Relaxed crystal structures

NaCaYMoO6 (P21), relaxed in r2SCAN:
{"group": "P2_1", "cell": {"a": 5.458, "b": 5.688, "c": 8.168, "beta": 90.54}, "sites": [["Na", "2a", 0.251, 0, -0.0024], ["Y", "2a", 0.2649, 0.1004, 0.5006], ["Ca", "2a", 0.252, 0.5407, 0.7593], ["Mo", "2a", 0.238, 0.5318, 0.2458], ["O", "2a", 0.062, 0.178, 0.771], ["O", "2a", 0.1124, 0.2291, 0.2112], ["O", "2a", 0.1237, 0.4782, 0.4925], ["O", "2a", 0.3374, 0.5851, 0.0371], ["O", "2a", 0.4201, 0.8011, 0.33], ["O", "2a", 0.4744, 0.8503, 0.6701]]}

NaMgScMoO6 (P21), relaxed in r2SCAN:
{"group": "P2_1", "cell": {"a": 5.14, "b": 5.405, "c": 7.735, "beta": 90.64}, "sites": [["Na", "2a", 0.2409, 0, 0.0024], ["Sc", "2a", 0.2631, 0.1198, 0.5012], ["Mg", "2a", 0.251, 0.5533, 0.7438], ["Mo", "2a", 0.2374, 0.5449, 0.2375], ["O", "2a", 0.0654, 0.2188, 0.7785], ["O", "2a", 0.0875, 0.2358, 0.2158], ["O", "2a", 0.1139, 0.4885, 0.4968], ["O", "2a", 0.3294, 0.5768, 0.0132], ["O", "2a", 0.431, 0.8328, 0.3271], ["O", "2a", 0.4548, 0.8597, 0.6709]]}

LiYMgMoO6 (P21), relaxed in r2SCAN:
{"group": "P2_1", "cell": {"a": 5.264, "b": 5.488, "c": 7.687, "beta": 90.38}, "sites": [["Li", "2a", 0.2838, 0, -0.0019], ["Y", "2a", 0.2702, 0.0494, 0.4979], ["Mg", "2a", 0.2429, 0.5954, 0.7539], ["Mo", "2a", 0.2382, 0.6098, 0.23], ["O", "2a", -0.0909, 0.4218, 0.7918], ["O", "2a", -0.0594, 0.4425, 0.2076], ["O", "2a", 0.1403, 0.6497, 0.495], ["O", "2a", 0.358, 0.6101, 0.0093], ["O", "2a", 0.537, 0.8139, 0.3194], ["O", "2a", 0.559, 0.8416, 0.6911]]}

LiYMgTeO6 (P21), no spin, relaxed in r2SCAN:
{"group": "P2_1", "cell": {"a": 5.298, "b": 5.519, "c": 7.709, "beta": 89.55}, "sites": [["Li", "2a", 0.2796, 0, -0.0068], ["Y", "2a", 0.2667, 0.0499, 0.4996], ["Mg", "2a", 0.2407, 0.5942, 0.7696], ["Te", "2a", 0.2461, 0.6116, 0.2407], ["O", "2a", -0.0915, 0.423, 0.7871], ["O", "2a", -0.0623, 0.4412, 0.2148], ["O", "2a", 0.1494, 0.6413, 0.492], ["O", "2a", 0.3656, 0.6102, 0.0124], ["O", "2a", 0.5347, 0.8113, 0.3186], ["O", "2a", 0.5533, 0.8361, 0.6872]]}

NaLuMgMoO6 (P21), relaxed in r2SCAN:
{"group": "P2_1", "cell": {"a": 5.26, "b": 5.474, "c": 7.755, "beta": 90.5}, "sites": [["Na", "2a", 0.247, 0, 0.002], ["Lu", "2a", 0.2669, 0.1089, 0.5003], ["Mg", "2a", 0.2504, 0.5485, 0.7483], ["Mo", "2a", 0.2358, 0.5402, 0.2352], ["O", "2a", 0.0582, 0.2176, 0.7794], ["O", "2a", 0.0802, 0.2374, 0.2151], ["O", "2a", 0.1335, 0.4985, 0.4967], ["O", "2a", 0.3272, 0.5707, 0.0119], ["O", "2a", 0.4365, 0.8221, 0.3175], ["O", "2a", 0.4622, 0.8472, 0.6814]]}

NaLuMgWO6 (P21), no spin, relaxed in r2SCAN:
{"group": "P2_1", "cell": {"a": 5.275, "b": 5.483, "c": 7.753, "beta": 90.27}, "sites": [["Na", "2a", 0.2467, 0, 0.0016], ["Lu", "2a", 0.2658, 0.1064, 0.5009], ["Mg", "2a", 0.2494, 0.5458, 0.7512], ["W", "2a", 0.2371, 0.5383, 0.2381], ["O", "2a", 0.0599, 0.2151, 0.7777], ["O", "2a", 0.08, 0.2345, 0.2163], ["O", "2a", 0.1357, 0.4981, 0.496], ["O", "2a", 0.3275, 0.5701, 0.0127], ["O", "2a", 0.4368, 0.8203, 0.3186], ["O", "2a", 0.4628, 0.8452, 0.6816]]}

NaCaYMoO6 (P21), no spin, relaxed in r2SCAN:
{"group": "P2_1", "cell": {"a": 5.456, "b": 5.689, "c": 8.169, "beta": 90.56}, "sites": [["Na", "2a", 0.2502, 0, -0.0022], ["Y", "2a", 0.2647, -0.101, 0.5007], ["Ca", "2a", 0.2524, 0.4588, 0.7593], ["Mo", "2a", 0.238, 0.4677, 0.2457], ["O", "2a", -0.1119, 0.2701, 0.789], ["O", "2a", -0.0619, 0.3213, 0.2289], ["O", "2a", 0.1237, 0.5215, 0.4925], ["O", "2a", 0.3377, 0.4145, 0.0371], ["O", "2a", 0.5255, 0.6491, 0.3299], ["O", "2a", 0.5801, 0.6982, 0.67]]}

LiYMgWO6 (P21), relaxed in r2SCAN:
{"group": "P2_1", "cell": {"a": 5.269, "b": 5.502, "c": 7.692, "beta": 90.17}, "sites": [["Li", "2a", 0.2815, 0, -0.0028], ["Y", "2a", 0.2697, 0.0486, 0.4984], ["Mg", "2a", 0.2431, 0.5956, 0.7564], ["W", "2a", 0.2397, 0.6093, 0.2327], ["O", "2a", -0.0898, 0.4207, 0.791], ["O", "2a", -0.0601, 0.4408, 0.2086], ["O", "2a", 0.1418, 0.6473, 0.4939], ["O", "2a", 0.3585, 0.6071, 0.01], ["O", "2a", 0.5364, 0.8119, 0.3191], ["O", "2a", 0.558, 0.8387, 0.6894]]}

NaYMgMoO6 (P21), relaxed in r2SCAN:
{"group": "P2_1", "cell": {"a": 5.319, "b": 5.491, "c": 7.784, "beta": 90.52}, "sites": [["Na", "2a", 0.2472, 0, 0.0017], ["Y", "2a", 0.2646, 0.0997, 0.5003], ["Mg", "2a", 0.2508, 0.5443, 0.7501], ["Mo", "2a", 0.238, 0.5369, 0.2334], ["O", "2a", 0.0514, 0.218, 0.7798], ["O", "2a", 0.075, 0.238, 0.2157], ["O", "2a", 0.1447, 0.5018, 0.4962], ["O", "2a", 0.3272, 0.5649, 0.011], ["O", "2a", 0.4413, 0.8149, 0.3122], ["O", "2a", 0.466, 0.84, 0.6869]]}

NaCaYWO6 (P21), relaxed in r2SCAN:
{"group": "P2_1", "cell": {"a": 5.471, "b": 5.701, "c": 8.157, "beta": 90.28}, "sites": [["Na", "2a", 0.2515, 0, -0.0029], ["Y", "2a", 0.2653, 0.098, 0.5014], ["Ca", "2a", 0.2521, 0.5383, 0.7622], ["W", "2a", 0.2377, 0.5299, 0.2491], ["O", "2a", 0.0636, 0.1775, 0.7702], ["O", "2a", 0.1108, 0.2274, 0.2119], ["O", "2a", 0.1255, 0.4781, 0.4912], ["O", "2a", 0.3373, 0.5849, 0.0383], ["O", "2a", 0.42, 0.8007, 0.3318], ["O", "2a", 0.4743, 0.8491, 0.671]]}

LiYMgWO6 (P21), relaxed in PBE0:
{"group": "P2_1", "cell": {"a": 5.261, "b": 5.504, "c": 7.682, "beta": 90.18}, "sites": [["Li", "2a", 0.2826, 0, -0.0032], ["Y", "2a", 0.2701, 0.052, 0.4981], ["Mg", "2a", 0.2423, 0.5981, 0.7561], ["W", "2a", 0.2396, 0.6133, 0.2331], ["O", "2a", -0.0913, 0.4236, 0.7907], ["O", "2a", -0.0587, 0.4458, 0.2086], ["O", "2a", 0.1406, 0.6527, 0.4935], ["O", "2a", 0.3577, 0.6111, 0.0111], ["O", "2a", 0.5358, 0.8154, 0.3198], ["O", "2a", 0.5587, 0.8447, 0.6885]]}
